Relaxed structures from a DFT study of an O vacancy near the interface of SiO2 on the polar faces of 4H-SiC

They can include metastable forms and reference structures, such as a clean host or a free molecule. Learned potentials proposed many of the starting structures, and made any amorphous part.

A periodic cell (C91H8O62Si120, charge -2), relaxed in r2SCAN:
281
Lattice="11.0972 0 0 -0.4268 11.089 0 -0.8096 0.6209 25.9901" pbc="T T T"
C 4.045 4.663 0.473
C 0.859 5.338 0.495
C 4.934 1.662 0.639
C 3.187 7.671 0.593
C 7.967 1.068 0.723
C 1.882 2.421 0.745
C 6.168 6.884 0.705
C 8.287 9.052 0.711
C 10.859 0.127 0.769
C 10.001 3.051 0.836
C 7.027 3.915 0.771
C 0.191 8.31 0.806
C 5.315 9.843 0.784
C 2.324 10.606 0.759
C 9.174 6.088 0.858
Si 2.681 5.88 1.05
Si 3.627 2.925 1.232
Si 6.596 2.197 1.345
Si 0.592 3.639 1.324
Si 5.725 5.15 1.295
Si 4.887 8.11 1.339
Si 1.905 8.853 1.333
Si 7.042 10.35 1.28
Si 1.458 0.701 1.387
Si 8.725 4.332 1.414
Si -0.222 6.598 1.432
Si 7.855 7.345 1.368
Si 9.99 9.52 1.392
Si 4.044 11.072 1.367
Si 9.631 1.368 1.515
C 2.728 5.856 3.059
C 6.591 2.164 3.229
C 3.615 2.911 3.154
C 0.616 3.645 3.22
C 5.719 5.123 3.186
C 7.873 7.33 3.241
C 4.876 8.085 3.213
C 1.907 8.822 3.22
C 7.034 10.32 3.196
C 4.035 11.052 3.241
C 1.466 0.685 3.259
C 9.596 1.395 3.342
C 8.724 4.362 3.277
C -0.221 6.585 3.283
C 10 9.533 3.266
Si 5.303 3.393 3.832
Si 2.332 4.142 3.797
Si 4.428 6.345 3.794
Si 1.496 7.079 3.831
Si 6.587 8.577 3.841
Si 6.172 0.436 3.859
Si 3.181 1.189 3.856
Si 0.207 1.919 3.897
Si 8.29 2.634 3.897
Si 10.441 4.854 3.882
Si 7.426 5.601 3.856
Si 9.58 7.811 3.888
Si 3.604 9.318 3.86
Si 0.621 10.037 3.877
Si 8.72 10.757 3.906
C 5.3 3.363 5.738
C 2.331 4.108 5.72
C 7.428 5.581 5.746
C 4.435 6.325 5.71
C 1.486 7.056 5.735
C 6.578 8.546 5.74
C 6.16 0.401 5.754
C 3.175 1.154 5.759
C 0.192 1.886 5.783
C 8.285 2.615 5.776
C 10.433 4.834 5.765
C 9.575 7.79 5.771
C 3.599 9.285 5.755
C 0.613 10.014 5.772
C 8.714 10.738 5.786
Si 1.473 0.658 6.399
Si 9.572 1.383 6.386
Si 6.574 2.125 6.38
Si 3.6 2.88 6.38
Si 0.633 3.616 6.375
Si 8.716 4.349 6.37
Si 5.715 5.099 6.355
Si 2.751 5.828 6.37
Si -0.222 6.566 6.367
Si 7.853 7.314 6.365
Si 4.874 8.049 6.366
Si 1.9 8.783 6.383
Si 10.003 9.518 6.399
Si 7.004 10.263 6.397
Si 4.027 11.011 6.387
C 5.719 5.115 8.245
C -0.217 6.583 8.249
C 7.858 7.333 8.246
C 1.474 0.672 8.295
C 9.573 1.394 8.264
C 6.575 2.128 8.267
C 3.607 2.89 8.288
C 0.638 3.63 8.26
C 8.724 4.359 8.252
C 2.753 5.842 8.279
C 4.879 8.065 8.269
C 1.902 8.796 8.28
C 10.007 9.537 8.287
C 7.008 10.28 8.293
C 4.028 11.023 8.289
Si 6.987 3.862 8.839
Si 9.159 6.115 8.833
Si 7.869 0.921 8.919
Si 4.876 1.654 8.939
Si 1.905 2.404 8.923
Si 10.033 3.113 8.855
Si 4.029 4.613 8.917
Si 1.048 5.35 8.91
Si 6.158 6.835 8.89
Si 3.183 7.568 8.917
Si 0.195 8.305 8.902
Si 8.293 9.05 8.906
Si 5.302 9.787 8.923
Si 2.327 10.526 8.915
Si -0.668 11.268 8.91
C 10.048 3.111 10.721
C 6.986 3.865 10.697
C 9.16 6.13 10.688
C 7.877 0.937 10.837
C 1.907 2.422 10.837
C 4.036 4.624 10.83
C 1.051 5.355 10.827
C 6.165 6.843 10.795
C 3.191 7.581 10.831
C 0.194 8.31 10.796
C 8.295 9.061 10.804
C 5.308 9.797 10.835
C 2.326 10.537 10.812
C -0.668 11.285 10.807
C 4.879 1.661 10.871
Si 8.73 4.367 11.122
Si 1.471 0.686 11.417
Si 5.77 5.101 11.4
Si -0.261 6.573 11.405
Si 7.882 7.311 11.398
Si 1.895 8.81 11.425
Si 10.012 9.552 11.403
Si 7.019 10.291 11.447
Si 9.59 1.437 11.459
Si 6.6 2.179 11.456
Si 3.603 2.911 11.502
Si 0.599 3.631 11.464
Si 2.762 5.854 11.458
Si 4.899 8.07 11.469
Si 4.019 11.009 11.482
C 8.733 4.337 12.851
C 1.473 0.674 13.282
C 5.81 5.079 13.286
C -0.289 6.534 13.31
C 7.896 7.273 13.3
C 1.874 8.794 13.308
C 10.012 9.56 13.28
C 7.018 10.278 13.344
C 9.581 1.453 13.445
C 6.615 2.177 13.397
C 0.561 3.624 13.424
C 2.777 5.857 13.373
C 4.915 8.053 13.422
C 4.017 10.98 13.415
C 3.577 2.918 13.474
Si 7.63 5.441 13.822
Si 8.351 2.872 13.913
Si 10.194 4.795 13.873
Si 4.548 6.296 13.931
Si 1.413 7.07 13.906
Si 9.593 7.815 13.853
Si 0.613 10.041 13.895
Si 8.726 10.78 13.941
Si 6.168 0.429 13.969
Si 3.159 1.145 13.972
Si 0.221 1.873 13.999
Si 5.342 3.41 13.963
Si 2.244 4.191 14.045
Si 6.658 8.525 13.975
Si 3.553 9.216 14.037
C 8.715 4.401 15.176
H 1.253 7.138 15.355
O 9.536 7.944 15.493
O 6.061 0.429 15.593
O 2.953 1.021 15.612
O 5.496 3.614 15.608
O 4.773 6.159 15.572
O 6.982 8.565 15.618
O 0.667 10.202 15.55
O 8.732 10.519 15.582
O 0.422 1.651 15.673
O 2.009 4.463 15.674
O 3.323 8.945 15.667
Si 8.485 9.005 16.138
Si 1.525 0.537 16.231
H 8.697 4.444 16.262
Si 5.182 4.907 16.524
Si 6.215 0.742 17.148
H 10.38 1.72 17.067
Si 2.402 5.125 17.101
O 2.437 6.742 17.115
Si 3.076 8.237 17.115
O 7.431 1.784 17.348
O 3.884 4.571 17.437
O 4.872 1.446 17.743
O 6.277 5.268 17.659
O 8.756 8.95 17.711
O 4.54 8.166 17.792
O 1.212 11.484 17.839
O 10.009 1.515 17.939
O 6.074 10.402 17.879
O 2.094 9.09 18.087
O 1.495 4.571 18.325
Si 8.609 2.135 18.397
O 8.731 3.756 18.552
Si 5.574 9.057 18.637
O 8.947 6.47 18.718
Si 8.388 7.98 18.944
O 6.776 8.057 19.05
Si 1.477 10.312 18.953
Si 4.545 2.204 19.14
O 2.977 2.574 19.268
Si 5.875 5.029 19.25
O 5.471 3.477 19.419
Si 8.698 5.066 19.506
Si 1.876 3.686 19.641
H 4.832 5.933 19.725
O 0.073 9.99 19.683
O 8.184 1.42 19.788
O 4.845 9.54 19.983
O 7.216 5.217 20.142
O 0.509 2.998 20.179
O 2.507 10.664 20.179
O 4.97 1.154 20.284
O 9.037 8.581 20.283
O 9.79 4.87 20.676
Si 4.063 10.758 20.677
Si 10.094 9.662 20.847
O 2.459 4.624 20.857
Si 8.678 1.148 21.299
Si -0.515 3.597 21.305
O 9.267 10.966 21.338
O 9.526 2.466 21.735
O 1.089 6.679 21.715
O -0.252 8.959 22.098
O 7.348 0.931 22.211
Si 1.678 5.225 22.155
O 4.535 10.665 22.219
O 0.452 4.189 22.476
Si 0.351 7.642 22.795
Si 5.628 11.515 23.087
O 2.527 5.472 23.506
O -0.76 6.756 23.552
O 5.206 1.545 23.849
O 1.412 8.005 23.932
O 4.2 3.733 24.209
O 9.803 2.024 24.324
O 9.282 4.507 24.272
O 5.06 6.057 24.28
O 6.771 8.23 24.302
O 4.081 8.344 24.271
O 2.482 10.248 24.344
O 8.739 10.381 24.331
O 6.188 10.63 24.294
O 0.029 11.233 24.334
O 2.599 1.683 24.363
Si 3.7 5.191 24.608
Si 4.083 2.242 24.76
Si 5.382 7.548 24.84
Si 2.587 8.693 24.771
Si 9.937 5.916 24.871
Si 7.356 9.676 24.857
Si 1.521 11.395 24.92
Si 9.662 11.624 24.907
Si 8.892 3.141 25.097
O 7.488 2.195 25.3
O 8.615 6.728 25.41
H 1.017 3.034 25.638
H 6.274 4.517 25.668
H -0.648 8.885 25.701
H 4.486 10.489 25.684

A periodic cell (C91H8O62Si120, charge -2), relaxed in r2SCAN:
281
Lattice="11.0972 0 0 -0.4268 11.089 0 -0.8096 0.6209 25.9901" pbc="T T T"
C 4.068 4.646 0.526
C 4.938 1.635 0.65
C 3.177 7.635 0.648
C 1.887 2.402 0.73
C 9.987 3.057 0.747
C 6.166 6.865 0.709
C 8.282 9.029 0.706
C 10.848 0.128 0.759
C 7.949 1.022 0.763
C 7.032 3.891 0.791
C 1.05 5.377 0.797
C 9.215 6.055 0.784
C 0.191 8.304 0.804
C 5.307 9.815 0.794
C 2.316 10.572 0.756
Si 3.622 2.914 1.222
Si 0.614 3.686 1.248
Si 2.715 5.858 1.187
Si 5.741 5.132 1.302
Si 7.888 7.303 1.336
Si 4.879 8.082 1.338
Si 1.896 8.822 1.34
Si 7.038 10.319 1.282
Si 1.457 0.691 1.36
Si 6.601 2.178 1.356
Si 8.75 4.328 1.375
Si -0.16 6.551 1.385
Si 9.995 9.506 1.367
Si 4.034 11.046 1.356
Si 9.634 1.389 1.478
C 6.598 2.16 3.249
C 3.627 2.908 3.161
C 0.623 3.62 3.217
C 5.746 5.121 3.21
C 2.804 5.864 3.175
C 7.888 7.326 3.234
C 4.893 8.08 3.23
C 1.914 8.816 3.237
C 7.042 10.315 3.204
C 4.041 11.043 3.244
C 1.475 0.682 3.252
C 9.609 1.399 3.326
C 8.747 4.363 3.264
C -0.221 6.594 3.288
C 10.009 9.534 3.259
Si 3.19 1.191 3.842
Si 5.315 3.4 3.839
Si 2.339 4.147 3.795
Si 7.458 5.601 3.847
Si 4.47 6.349 3.845
Si 1.506 7.069 3.837
Si 6.607 8.573 3.833
Si 6.179 0.436 3.856
Si 0.22 1.927 3.889
Si 8.311 2.646 3.879
Si 10.466 4.859 3.861
Si 9.598 7.808 3.877
Si 3.616 9.31 3.859
Si 0.628 10.038 3.866
Si 8.739 10.763 3.888
C 2.353 4.133 5.732
C 6.605 8.574 5.744
C 6.181 0.425 5.759
C 3.196 1.181 5.759
C 0.212 1.909 5.787
C 8.308 2.64 5.773
C 5.324 3.392 5.751
C 10.458 4.858 5.765
C 7.46 5.605 5.753
C 4.482 6.356 5.756
C 1.507 7.084 5.753
C 9.594 7.82 5.777
C 3.621 9.31 5.766
C 0.633 10.04 5.774
C 8.736 10.765 5.781
Si 1.49 0.68 6.39
Si 9.593 1.406 6.375
Si 6.598 2.148 6.371
Si 3.621 2.905 6.377
Si 0.652 3.639 6.368
Si 8.746 4.371 6.363
Si 5.749 5.123 6.364
Si 2.779 5.852 6.37
Si -0.204 6.587 6.359
Si 7.879 7.337 6.361
Si 4.903 8.076 6.375
Si 1.919 8.805 6.381
Si 10.021 9.541 6.392
Si 7.029 10.285 6.389
Si 4.047 11.034 6.383
C 7.875 7.341 8.248
C 1.491 0.68 8.295
C 9.591 1.401 8.262
C 6.594 2.136 8.266
C 3.625 2.895 8.29
C 0.656 3.637 8.263
C 8.745 4.366 8.255
C 5.742 5.118 8.258
C 2.772 5.851 8.286
C -0.201 6.591 8.251
C 4.9 8.077 8.28
C 1.919 8.808 8.284
C 10.024 9.546 8.289
C 7.027 10.29 8.294
C 4.047 11.031 8.292
Si 7.008 3.866 8.842
Si 9.176 6.122 8.829
Si 7.888 0.927 8.914
Si 4.895 1.662 8.937
Si 1.922 2.411 8.921
Si 10.053 3.117 8.851
Si 4.046 4.618 8.916
Si 1.066 5.356 8.908
Si 6.177 6.841 8.891
Si 3.2 7.576 8.916
Si 0.211 8.31 8.9
Si 8.31 9.055 8.903
Si 5.321 9.795 8.924
Si 2.343 10.533 8.914
Si -0.651 11.276 8.907
C 10.063 3.103 10.721
C 6.999 3.856 10.7
C 9.174 6.126 10.686
C 7.891 0.931 10.835
C 1.92 2.417 10.838
C 4.049 4.618 10.834
C 1.063 5.351 10.829
C 6.178 6.838 10.797
C 3.204 7.576 10.832
C 0.206 8.304 10.8
C 8.308 9.054 10.807
C 5.322 9.794 10.837
C 2.338 10.533 10.811
C -0.655 11.283 10.808
C 4.893 1.659 10.875
Si 8.745 4.362 11.113
Si 1.485 0.684 11.416
Si 5.783 5.1 11.397
Si -0.246 6.57 11.403
Si 7.895 7.307 11.395
Si 1.908 8.808 11.425
Si 10.026 9.551 11.403
Si 7.033 10.288 11.447
Si 9.6 1.434 11.458
Si 6.618 2.172 11.457
Si 3.613 2.908 11.503
Si 0.616 3.629 11.461
Si 2.776 5.852 11.46
Si 4.913 8.069 11.468
Si 4.033 11.007 11.483
C 8.752 4.344 12.841
C 1.489 0.683 13.279
C 5.828 5.086 13.283
C -0.272 6.54 13.311
C 7.913 7.277 13.297
C 1.891 8.803 13.306
C 10.029 9.565 13.279
C 7.034 10.285 13.342
C 9.597 1.458 13.448
C 6.632 2.181 13.398
C 0.578 3.631 13.424
C 2.796 5.865 13.373
C 4.931 8.061 13.419
C 4.03 10.986 13.411
C 3.595 2.926 13.475
Si 7.648 5.445 13.813
Si 8.368 2.884 13.898
Si 10.209 4.8 13.868
Si 4.567 6.304 13.934
Si 1.432 7.079 13.907
Si 9.609 7.821 13.857
Si 0.63 10.051 13.897
Si 8.742 10.782 13.946
Si 6.18 0.431 13.972
Si 3.175 1.152 13.974
Si 0.239 1.879 14.006
Si 5.36 3.418 13.973
Si 6.675 8.531 13.975
Si 3.569 9.223 14.043
Si 2.261 4.2 14.052
C 8.732 4.413 15.167
H 1.272 7.153 15.355
O 9.552 7.949 15.491
O 0.682 10.216 15.548
O 6.061 0.423 15.59
O 2.969 1.029 15.61
O 5.523 3.628 15.609
O 4.806 6.17 15.567
O 7 8.565 15.612
O 8.745 10.519 15.581
O 0.443 1.664 15.672
O 2.012 4.481 15.673
O 3.343 8.95 15.666
Si 8.499 9.006 16.147
Si 1.543 0.547 16.24
H 8.711 4.453 16.253
Si 5.203 4.92 16.532
H 10.401 1.746 17.099
Si 2.416 5.135 17.109
O 2.458 6.751 17.1
Si 3.095 8.247 17.122
Si 6.229 0.731 17.152
O 7.448 1.775 17.314
O 3.898 4.576 17.422
O 6.294 5.288 17.661
O 8.769 8.941 17.713
O 4.887 1.425 17.756
O 4.557 8.171 17.796
O 1.232 11.496 17.841
O 10.009 1.498 17.948
O 6.102 10.388 17.864
O 2.104 9.102 18.075
O 1.516 4.585 18.33
Si 8.604 2.125 18.393
O 8.725 3.747 18.522
Si 5.598 9.056 18.647
O 8.962 6.452 18.69
Si 8.412 7.96 18.948
Si 1.484 10.316 18.96
O 6.796 8.052 19.051
Si 4.573 2.202 19.151
O 3.019 2.614 19.273
Si 5.909 5.022 19.258
O 5.53 3.46 19.386
Si 8.726 5.051 19.493
Si 1.899 3.707 19.661
H 4.848 5.902 19.736
O 0.076 9.996 19.666
O 8.15 1.402 19.766
O 4.867 9.554 19.981
O 7.25 5.217 20.14
O 0.546 2.966 20.15
O 2.521 10.664 20.174
O 4.977 1.156 20.302
O 9.08 8.542 20.277
O 9.835 4.829 20.631
Si 4.071 10.757 20.691
Si -0.984 9.647 20.849
O 2.437 4.66 20.878
Si 8.668 1.122 21.276
Si -0.489 3.551 21.277
O 9.243 10.936 21.297
O 9.544 2.424 21.677
O 0.991 6.646 21.789
O -0.207 8.992 22.095
O 7.346 0.899 22.195
Si 1.638 5.22 22.201
O 4.529 10.65 22.233
O 0.458 4.113 22.467
Si 0.119 7.572 22.82
Si 5.628 11.517 23.087
O 9.861 6.805 23.219
O 2.52 5.481 23.525
O 5.215 1.58 23.799
O 8.341 4.409 24.021
O 1.124 7.849 24.073
O 4.107 3.702 24.238
O 9.664 2.048 24.294
O 5.055 6 24.311
O 3.919 8.193 24.287
O 6.662 8.254 24.283
O 2.31 10.081 24.319
O 8.705 10.392 24.333
O 6.161 10.651 24.319
O -0.02 11.319 24.324
O 2.651 1.557 24.355
Si 9.599 5.634 24.447
Si 3.67 5.176 24.64
Si 4.087 2.204 24.759
Si 5.31 7.516 24.834
Si 2.407 8.532 24.788
Si 7.326 9.665 24.847
Si 1.482 11.32 24.903
Si 9.602 11.673 24.885
Si 8.668 3.16 24.996
O 8.574 6.7 25.341
O 7.374 2.1 25.355
H 1.02 3.019 25.621
H 6.263 4.507 25.686
H -0.641 8.867 25.699
H 4.466 10.438 25.691

A periodic cell (C91H8O62Si120, charge -1, net moment 1 μB), relaxed in r2SCAN:
281
Lattice="11.0972 0 0 -0.4268 11.089 0 -0.8096 0.6209 25.9901" pbc="T T T"
C 4.066 4.644 0.516
C 4.939 1.636 0.647
C 3.18 7.634 0.638
C 1.89 2.399 0.738
C 10.002 3.058 0.75
C 1.013 5.358 0.73
C 6.168 6.865 0.707
C 8.284 9.031 0.705
C 10.854 0.121 0.759
C 7.956 1.031 0.752
C 7.034 3.893 0.786
C 9.203 6.061 0.807
C 0.192 8.298 0.803
C 5.309 9.816 0.789
C 2.321 10.571 0.754
Si 3.626 2.91 1.225
Si 2.708 5.854 1.157
Si 0.618 3.67 1.276
Si 5.739 5.133 1.299
Si 7.878 7.313 1.343
Si 4.881 8.083 1.337
Si 1.899 8.823 1.337
Si 7.039 10.32 1.278
Si 1.462 0.684 1.366
Si 6.6 2.179 1.352
Si 8.746 4.324 1.384
Si -0.17 6.554 1.394
Si 9.996 9.502 1.372
Si 4.038 11.046 1.357
Si 9.641 1.381 1.48
C 2.786 5.859 3.147
C 6.6 2.157 3.242
C 3.627 2.906 3.159
C 0.624 3.621 3.219
C 5.741 5.119 3.203
C 7.887 7.324 3.233
C 4.891 8.078 3.224
C 1.914 8.814 3.232
C 7.042 10.315 3.198
C 4.042 11.042 3.241
C 1.476 0.679 3.252
C 9.61 1.398 3.322
C 8.745 4.359 3.264
C -0.219 6.589 3.283
C 10.008 9.531 3.258
Si 3.191 1.189 3.846
Si 5.315 3.396 3.838
Si 2.341 4.143 3.798
Si 7.452 5.598 3.849
Si 4.46 6.347 3.831
Si 1.505 7.071 3.839
Si 6.604 8.574 3.833
Si 6.178 0.434 3.857
Si 0.221 1.921 3.893
Si 8.309 2.641 3.883
Si 10.464 4.856 3.867
Si 9.598 7.807 3.878
Si 3.615 9.311 3.86
Si 0.628 10.036 3.869
Si 8.738 10.761 3.889
C 5.321 3.388 5.747
C 2.351 4.131 5.728
C 7.455 5.602 5.749
C 4.471 6.352 5.742
C 1.504 7.082 5.748
C 6.602 8.572 5.74
C 6.179 0.423 5.756
C 3.193 1.179 5.757
C 0.21 1.907 5.784
C 8.306 2.637 5.771
C 10.454 4.856 5.763
C 9.593 7.817 5.772
C 3.618 9.31 5.762
C 0.631 10.038 5.772
C 8.734 10.764 5.777
Si 1.489 0.678 6.393
Si 9.591 1.404 6.378
Si 6.595 2.145 6.373
Si 3.619 2.902 6.378
Si 0.65 3.637 6.37
Si 8.742 4.368 6.365
Si 5.742 5.119 6.361
Si 2.773 5.85 6.373
Si -0.206 6.585 6.362
Si 7.877 7.334 6.36
Si 4.897 8.073 6.371
Si 1.916 8.804 6.383
Si 10.02 9.539 6.393
Si 7.026 10.284 6.391
Si 4.045 11.033 6.385
C -0.203 6.589 8.249
C 7.872 7.339 8.244
C 1.488 0.678 8.292
C 9.588 1.399 8.259
C 6.592 2.134 8.264
C 3.623 2.893 8.287
C 0.654 3.635 8.259
C 8.742 4.364 8.252
C 5.739 5.117 8.251
C 2.769 5.848 8.282
C 4.897 8.073 8.273
C 1.917 8.805 8.282
C 10.021 9.543 8.285
C 7.025 10.287 8.29
C 4.044 11.028 8.29
Si 7.004 3.865 8.84
Si 9.173 6.121 8.829
Si 7.885 0.925 8.915
Si 4.892 1.66 8.938
Si 1.919 2.409 8.922
Si 10.05 3.114 8.851
Si 4.043 4.616 8.917
Si 1.063 5.353 8.909
Si 6.174 6.838 8.891
Si 3.198 7.573 8.916
Si 0.208 8.307 8.901
Si 8.307 9.053 8.904
Si 5.319 9.792 8.923
Si 2.34 10.531 8.915
Si -0.654 11.274 8.908
C 10.061 3.101 10.718
C 6.995 3.854 10.696
C 9.171 6.125 10.683
C 7.888 0.928 10.832
C 1.917 2.415 10.836
C 4.047 4.615 10.832
C 1.061 5.349 10.826
C 6.175 6.836 10.794
C 3.202 7.574 10.829
C 0.203 8.302 10.798
C 8.305 9.051 10.805
C 5.319 9.791 10.833
C 2.336 10.531 10.809
C -0.658 11.28 10.806
C 4.89 1.657 10.874
Si 8.742 4.36 11.111
Si 1.482 0.681 11.416
Si 5.78 5.098 11.397
Si -0.248 6.567 11.403
Si 7.891 7.305 11.396
Si 1.906 8.805 11.425
Si 10.023 9.549 11.403
Si 7.03 10.285 11.447
Si 9.597 1.431 11.458
Si 6.615 2.169 11.457
Si 3.61 2.906 11.505
Si 0.613 3.627 11.461
Si 2.773 5.849 11.461
Si 4.91 8.066 11.469
Si 4.03 11.004 11.484
C 8.748 4.343 12.838
C 1.485 0.681 13.278
C 5.824 5.084 13.282
C -0.276 6.538 13.31
C 7.91 7.275 13.297
C 1.887 8.801 13.304
C 10.025 9.563 13.277
C 7.03 10.283 13.34
C 9.593 1.456 13.445
C 6.629 2.18 13.395
C 0.574 3.63 13.422
C 2.792 5.863 13.372
C 4.928 8.059 13.418
C 4.027 10.985 13.41
C 3.591 2.924 13.474
Si 7.645 5.442 13.811
Si 8.364 2.883 13.895
Si 10.204 4.797 13.864
Si 4.563 6.302 13.935
Si 1.429 7.077 13.908
Si 9.605 7.819 13.86
Si 0.626 10.049 13.897
Si 8.738 10.781 13.944
Si 6.177 0.43 13.973
Si 3.171 1.15 13.975
Si 0.235 1.877 14.006
Si 5.356 3.415 13.973
Si 6.671 8.53 13.976
Si 3.565 9.22 14.043
Si 2.256 4.199 14.053
C 8.728 4.411 15.164
H 1.268 7.152 15.355
O 9.548 7.95 15.493
O 0.678 10.214 15.546
O 6.06 0.429 15.59
O 2.965 1.027 15.61
O 5.519 3.625 15.608
O 4.8 6.165 15.567
O 6.997 8.566 15.611
O 8.742 10.521 15.579
O 0.439 1.662 15.67
O 2.002 4.48 15.673
O 3.335 8.945 15.664
Si 8.495 9.009 16.147
Si 1.539 0.545 16.239
H 8.708 4.451 16.25
Si 5.195 4.915 16.533
H 10.399 1.748 17.097
Si 2.407 5.131 17.111
O 2.45 6.747 17.105
Si 3.088 8.243 17.121
Si 6.225 0.738 17.152
O 7.448 1.778 17.318
O 3.889 4.568 17.422
O 6.285 5.282 17.664
O 8.765 8.95 17.715
O 4.886 1.438 17.755
O 4.552 8.17 17.791
O 1.225 11.495 17.841
O 6.092 10.395 17.867
O 10.013 1.511 17.952
O 2.1 9.101 18.076
O 1.509 4.58 18.338
Si 8.605 2.134 18.393
O 8.723 3.755 18.527
Si 5.589 9.058 18.642
O 8.955 6.463 18.696
Si 8.402 7.971 18.947
Si 1.482 10.316 18.956
O 6.788 8.056 19.052
Si 4.563 2.205 19.153
O 3.003 2.6 19.28
Si 5.894 5.029 19.26
O 5.505 3.47 19.406
Si 8.712 5.061 19.492
Si 1.889 3.698 19.663
H 4.839 5.918 19.735
O 0.073 9.994 19.668
O 8.156 1.415 19.772
O 4.856 9.549 19.98
O 7.237 5.223 20.142
O 0.533 2.981 20.18
O 2.512 10.664 20.177
O 4.974 1.155 20.301
O 9.063 8.558 20.282
O 9.815 4.85 20.643
Si 4.065 10.756 20.684
Si -0.994 9.66 20.843
O 2.437 4.642 20.888
Si 8.669 1.136 21.279
Si -0.509 3.576 21.29
O 9.252 10.954 21.311
O 9.53 2.445 21.702
O 1.034 6.669 21.772
O -0.227 8.993 22.098
O 7.348 0.909 22.204
Si 1.646 5.226 22.194
O 4.527 10.649 22.229
O 0.423 4.168 22.49
Si 0.183 7.599 22.802
Si 5.626 11.511 23.078
O 9.97 6.773 23.271
O 2.514 5.479 23.532
O 5.216 1.567 23.813
O 8.598 4.422 24.04
O 1.166 7.878 24.062
O 4.127 3.704 24.231
O 9.707 2.031 24.302
O 5.064 6.002 24.309
O 3.948 8.207 24.281
O 6.688 8.242 24.289
O 2.356 10.107 24.323
O 8.714 10.379 24.333
O 6.165 10.644 24.311
O -0.004 11.282 24.324
O 2.638 1.58 24.359
Si 9.621 5.728 24.507
Si 3.677 5.174 24.632
Si 4.086 2.207 24.755
Si 5.325 7.516 24.832
Si 2.444 8.559 24.784
Si 7.328 9.666 24.846
Si 1.496 11.327 24.903
Si 9.623 11.645 24.887
Si 8.719 3.125 25.016
O 7.397 2.115 25.338
O 8.558 6.696 25.357
H 1.026 3.012 25.629
H 6.259 4.506 25.681
H -0.636 8.867 25.698
H 4.47 10.443 25.686
